Relaxed surfaces of HgCd4Se5 (P3m1)

Miller indices refer to the conventional cell with roughly a = 4.4 Å, c = 35.9 Å. A slab's termination, or an adsorbate's site, needn't be the most stable one. Unless it was free, the lattice is the bulk crystal's, which may come from another functional.

A (10-10) slab (24 Cd, 6 Hg and 30 Se atoms), relaxed in r2SCAN+rVV10 with the first 20 atoms held:
60
Lattice="4.3224 0 0 0 35.2704 0 0 0 23.1144" pbc="T T F"
Se 2.161 2.656 10.933
Hg 2.161 7.076 10.933
Se 2.161 9.739 10.933
Cd 2.161 14.122 10.933
Se 2.161 16.769 10.933
Cd 2.161 21.156 10.933
Se 2.161 23.803 10.933
Cd 2.161 28.191 10.933
Se 2.161 30.838 10.933
Hg 2.161 35.264 10.933
Cd 0 3.515 12.181
Se 0 6.165 12.181
Cd 0 10.601 12.181
Se 0 13.25 12.181
Cd 0 17.639 12.181
Se 0 20.286 12.181
Cd 0 24.674 12.181
Se 0 27.321 12.181
Cd 0 31.704 12.181
Se 0 34.353 12.181
Se 0 2.871 7.014
Se 0 9.959 7.012
Se 0 16.99 7.011
Se 0 24.018 7.01
Se 0 31.049 7.013
Hg 0 0.488 7.831
Hg 0 7.576 7.826
Cd 0 14.601 7.815
Cd 0 21.628 7.813
Cd 0 28.659 7.815
Cd 2.161 3.466 8.391
Se 2.161 6.183 8.41
Cd 2.161 10.549 8.396
Se 2.161 13.272 8.417
Cd 2.161 17.583 8.38
Se 2.161 20.304 8.423
Cd 2.161 24.613 8.376
Se 2.161 27.334 8.425
Cd 2.161 31.65 8.375
Se 2.161 34.366 8.419
Se 0 2.651 14.686
Se 0 9.713 14.674
Cd 0 14.047 14.744
Se 0 16.777 14.69
Cd 0 21.098 14.736
Se 0 23.824 14.694
Cd 0 28.144 14.731
Se 0 30.874 14.703
Hg 0 35.115 14.746
Hg 0 6.908 14.759
Cd 2.161 3.974 15.297
Cd 2.161 11.044 15.274
Cd 2.161 18.103 15.297
Cd 2.161 25.152 15.297
Cd 2.161 32.194 15.319
Se 2.161 13.437 16.096
Se 2.161 20.496 16.099
Se 2.161 27.547 16.097
Se 2.161 6.367 16.159
Se 2.161 34.587 16.161

A (11-20) slab (40 Cd, 10 Hg and 50 Se atoms), relaxed in r2SCAN+rVV10:
100
Lattice="7.4867 0 0 0 35.2704 0 0 0 23.0248" pbc="T T F"
Se 7.298 2.683 7.036
Se 2.73 6.122 6.991
Se 7.306 9.772 7.043
Se 2.627 13.268 7.033
Se 7.316 16.774 7.03
Se 2.627 20.292 7.027
Se 7.322 23.816 7.028
Se 2.624 27.341 7.03
Se 7.307 30.85 7.025
Se 2.716 34.314 6.985
Hg 0.6 0.329 7.591
Hg 0.63 7.427 7.584
Cd 2.034 3.761 7.745
Cd 2.044 10.878 7.745
Cd 0.417 14.377 7.722
Cd 2.037 17.892 7.713
Cd 0.423 21.415 7.711
Cd 2.039 24.939 7.713
Cd 0.412 28.451 7.712
Cd 2.03 31.938 7.712
Se 6.359 6.116 9.244
Se 3.715 2.541 9.332
Cd 6.215 3.44 9.325
Hg 3.798 6.864 9.304
Se 3.695 9.609 9.331
Cd 6.204 10.468 9.333
Se 6.24 13.155 9.34
Cd 3.72 14.014 9.3
Se 3.705 16.691 9.343
Cd 6.23 17.535 9.293
Se 6.242 20.212 9.341
Cd 3.717 21.054 9.287
Se 3.705 23.732 9.34
Cd 6.23 24.574 9.288
Se 6.238 27.25 9.345
Cd 3.717 28.104 9.29
Se 3.72 30.78 9.345
Cd 6.24 31.651 9.293
Se 6.344 34.32 9.261
Hg 3.782 35.067 9.288
Se 7.457 2.595 11.512
Cd 2.512 3.401 11.512
Se 2.54 6.08 11.512
Hg 7.429 6.911 11.512
Se 7.453 9.628 11.512
Cd 2.493 10.47 11.512
Se 2.505 13.151 11.512
Cd 7.47 14.013 11.512
Se 7.443 16.684 11.512
Cd 2.476 17.551 11.512
Se 2.503 20.217 11.512
Cd 7.467 21.073 11.512
Se 7.445 23.739 11.512
Cd 2.481 24.596 11.512
Se 2.501 27.264 11.512
Cd 7.465 28.123 11.512
Se 7.45 30.79 11.512
Cd 2.487 31.646 11.512
Se 2.526 34.311 11.512
Hg 7.421 35.165 11.512
Se 3.715 2.541 13.693
Cd 6.215 3.44 13.7
Hg 3.798 6.864 13.721
Se 3.695 9.609 13.694
Cd 6.204 10.468 13.691
Se 6.24 13.155 13.685
Cd 3.72 14.014 13.725
Se 3.705 16.691 13.682
Cd 6.23 17.535 13.732
Se 6.242 20.212 13.684
Cd 3.717 21.054 13.737
Se 3.705 23.732 13.684
Cd 6.23 24.574 13.736
Se 6.238 27.25 13.679
Cd 3.717 28.104 13.735
Se 3.72 30.78 13.68
Cd 6.24 31.651 13.732
Hg 3.782 35.067 13.737
Se 6.359 6.116 13.781
Se 6.344 34.32 13.764
Cd 2.034 3.761 15.28
Cd 2.044 10.878 15.28
Cd 0.417 14.377 15.303
Cd 2.037 17.892 15.312
Cd 0.423 21.415 15.314
Cd 2.039 24.939 15.312
Cd 0.412 28.451 15.313
Cd 2.03 31.938 15.313
Hg 0.6 0.329 15.434
Hg 0.63 7.427 15.441
Se 7.298 2.683 15.989
Se 2.73 6.122 16.034
Se 7.306 9.772 15.982
Se 2.627 13.268 15.992
Se 7.316 16.774 15.995
Se 2.627 20.292 15.998
Se 7.322 23.816 15.997
Se 2.624 27.341 15.995
Se 7.307 30.85 16
Se 2.716 34.314 16.04

A (11-21) slab (40 Cd, 10 Hg and 50 Se atoms), relaxed in r2SCAN+rVV10 with the first 38 atoms held:
100
Lattice="7.4867 0 0 3.7433 35.3365 0 0 0 25.003" pbc="T T F"
Cd 3.743 28.006 10.476
Se 3.743 30.648 10.638
Cd 6.239 31.513 10.691
Se 6.239 34.157 10.853
Hg 3.743 35.066 10.908
Se 7.487 2.387 11.071
Cd 2.496 3.244 11.124
Se 2.496 5.889 11.286
Hg 7.487 6.798 11.341
Se 7.487 9.456 11.504
Cd 2.496 10.317 11.557
Se 2.496 12.961 11.719
Cd 7.487 13.831 11.772
Se 7.487 16.473 11.934
Cd 2.496 17.341 11.988
Se 2.496 19.984 12.149
Cd 7.487 20.852 12.203
Se 7.487 23.494 12.365
Cd 9.982 24.363 12.418
Se 9.982 27.005 12.58
Cd 7.487 27.874 12.633
Se 7.487 30.516 12.795
Cd 9.982 31.381 12.848
Se 9.982 34.025 13.01
Hg 7.487 34.933 13.065
Se 3.743 2.255 13.228
Cd 6.239 3.111 13.281
Se 6.239 5.757 13.443
Hg 3.743 6.666 13.499
Se 3.743 9.324 13.661
Cd 6.239 10.185 13.714
Se 6.239 12.829 13.876
Cd 3.743 13.699 13.93
Se 3.743 16.341 14.091
Cd 6.239 17.209 14.145
Se 6.239 19.851 14.307
Cd 3.743 20.72 14.36
Se 3.743 23.362 14.522
Se 7.488 9.288 7.183
Se 2.656 13.272 7.25
Se 7.36 16.813 7.464
Cd 1.843 10.871 7.608
Se 2.643 20.319 7.683
Se 7.356 23.84 7.903
Cd 7.945 14.366 8.004
Cd 2.082 17.87 8.229
Se 10.141 27.373 8.162
Cd 7.926 21.391 8.437
Se 7.319 30.877 8.374
Se 10.162 34.364 8.579
Cd 9.552 24.926 8.661
Se 3.549 2.574 8.811
Cd 7.925 28.436 8.886
Se 6.386 6.09 9.026
Cd 9.528 31.931 9.105
Cd 6.351 10.369 9.163
Hg 4.246 0.166 9.297
Se 3.74 9.742 9.324
Cd 3.765 13.863 9.541
Cd 5.747 3.675 9.555
Se 6.293 13.053 9.559
Hg 4.191 7.245 9.679
Se 3.733 16.56 9.786
Cd 6.25 17.417 9.755
Se 6.256 20.098 9.993
Cd 3.734 20.94 9.978
Se 3.731 23.615 10.21
Cd 6.252 24.455 10.195
Se 6.254 27.128 10.429
Cd 6.267 24.198 14.627
Se 6.244 26.879 14.74
Cd 3.717 27.714 14.846
Se 3.729 30.402 14.972
Cd 6.274 31.211 15.067
Se 6.291 33.896 15.214
Se 7.508 1.996 15.331
Cd 2.033 10.421 15.301
Hg 3.702 34.563 15.308
Cd 2.489 2.905 15.453
Se 2.196 5.617 15.467
Hg 7.189 6.979 15.597
Cd 7.921 13.948 15.553
Cd 2.063 17.453 15.772
Cd 7.924 20.944 15.995
Se 7.255 9.469 16.075
Se 2.635 12.768 16.141
Cd 9.559 24.445 16.225
Se 7.337 16.306 16.367
Cd 7.91 27.947 16.45
Se 2.657 19.812 16.584
Cd 9.537 31.449 16.689
Se 7.347 23.303 16.84
Hg 4.157 5.805 16.927
Hg 7.963 35.066 16.908
Cd 6.017 3.139 17.072
Se 10.126 26.811 17.059
Se 7.328 30.306 17.293
Se 10.116 33.811 17.576
Se 3.696 2.14 17.667
Se 6.387 5.604 17.916

A (01-11) slab (24 Cd, 6 Hg and 30 Se atoms), relaxed in r2SCAN+rVV10 with the first 24 atoms held:
60
Lattice="4.3224 0 0 -2.1612 35.4685 0 0 0 26.416" pbc="T T F"
Cd 0 18.067 11.038
Se 2.161 3.036 11.379
Se 0 13.703 11.502
Hg 2.161 0.389 11.66
Cd 0 11.069 11.781
Se 0 31.456 12.127
Se 0 6.658 12.249
Cd 0 28.823 12.406
Cd 0 4.022 12.529
Se 0 24.461 12.869
Se 2.161 35.083 12.997
Cd 0 21.828 13.149
Cd 2.161 32.449 13.276
Se 0 17.465 13.612
Se 2.161 28.09 13.739
Cd 0 14.833 13.891
Cd 2.161 25.458 14.018
Se 0 10.475 14.354
Se 2.161 21.095 14.481
Hg 0 7.826 14.635
Cd 2.161 18.462 14.761
Se 0 3.431 15.101
Se 2.161 14.098 15.224
Hg 0 0.784 15.382
Se 0 2.903 7.428
Hg 0 5.976 7.55
Se 2.161 31.304 8.203
Hg 0 0.55 8.487
Se 2.161 6.404 8.673
Cd 2.161 3.581 8.833
Se 2.161 24.316 8.938
Se 0 34.747 9.193
Cd 2.161 28.995 9.255
Cd 0 31.986 9.514
Se 2.161 17.293 9.746
Cd 2.161 22.016 9.987
Se 0 27.743 9.983
Cd 0 25.009 10.254
Se 2.161 10.29 10.441
Se 0 20.767 10.717
Cd 2.161 14.995 10.794
Hg 2.161 7.996 11.449
Cd 2.161 4.852 15.556
Cd 2.161 11.415 15.593
Se 2.161 31.889 15.859
Se 2.161 7.293 16.102
Cd 2.161 29.169 16.199
Cd 0 33.287 16.301
Se 2.161 24.869 16.6
Se 2.161 0.289 16.83
Cd 2.161 22.14 16.952
Cd 0 26.246 17.068
Se 2.161 17.861 17.336
Se 0 28.719 17.608
Cd 2.161 15.11 17.704
Cd 0 19.228 17.815
Se 2.161 10.777 18.111
Se 0 21.706 18.36
Cd 0 12.187 18.487
Se 0 14.68 19.095
